Computed properties of Sr2Mg5Si3 (P4mm)

The starting structure is a guess, made by putting other elements into another crystal's structure, and relaxing or resizing it with learned potentials.

How was it computed?
Structure relaxed by r2SCAN in the program VASP. Relaxed separately: PBEsol (VASP) and the machine-learned potential PET-MAD-S 1.6.

Computing times, on virtual CPUs of a shared Intel Xeon server
Method | k-points | One run
r2SCAN (VASP) | 7×7×3 | 3.4 min on 1 CPU
PBEsol (VASP) | 7×7×3 | 85 s on 1 CPU
r2SCAN+D4 (VASP) | 7×7×3 | 2.8 min on 1 CPU
HSE06 (VASP) | 8×8×4 | 7.9 min on 16 CPUs
PET-MAD-S 1.6 | n/a | under 1 s on 1 CPU
One run is the wall time to compute the 10-atom cell from scratch, at fixed geometry with those k-points, plus any analysis of its bands, orbitals and charges, which differs between methods. HSE06 (VASP) takes its exact exchange from every second k-point along each axis.

Optical values are for the mean permittivity over polarisations, from direct transitions, broadened by 0.1 eV or more, and lack excitons, local fields and phonons. They have a k-mesh of their own (12×12×6), which can leave them a few per cent off. Free electrons have Gaussian fillings of 0.2 eV here, and an assumed damping of 0.1 eV. In tests on known metals, the reflectance of orange or red light was typically 5 points off, but up to 30 in coloured ones such as copper and gold. In tests on known crystals, the index and extinction at 193 nm were typically 0.1 off, and at times 0.6.

Where are the atoms?
data_Sr2Mg5Si3
_symmetry_space_group_name_H-M 'P4mm'
_symmetry_Int_Tables_number 99
_cell_length_a 4.489
_cell_length_b 4.489
_cell_length_c 11.881
_cell_angle_alpha 90
_cell_angle_beta 90
_cell_angle_gamma 90
loop_
_atom_site_label
_atom_site_fract_x
_atom_site_fract_y
_atom_site_fract_z
Mg1 0 0 0.5937
Mg2 0 0.5 0.2355
Mg3 0 0.5 0.762
Si1 0 0 0.3682
Si2 0.5 0.5 0.1005
Si3 0.5 0.5 0.8982
Sr1 0 0 0.999
Sr2 0.5 0.5 0.4728

What does the calculation predict?
Formation energy (eV/atom): r2SCAN gives −0.319, PBEsol gives −0.295, PET-MAD-S 1.6 gives −0.321
Volume per atom (Å³): r2SCAN gives 23.94, PBEsol gives 23.52, PET-MAD-S 1.6 gives 23.97
Reflectance at 589 nm (%): r2SCAN gives 47.5, PBEsol gives 55.4
Refractive index at 589 nm: r2SCAN gives 3.95, PBEsol gives 3.68
Extinction coefficient at 193 nm: r2SCAN gives 1.85, PBEsol gives 1.76
Bulk modulus (GPa): PET-MAD-S 1.6 gives 45

It has no band gap in r2SCAN. It has none in HSE06 either.

What is known of its stability?
At 0 K, PET-MAD-S 1.6 finds no imaginary vibration in a supercell of 40 atoms.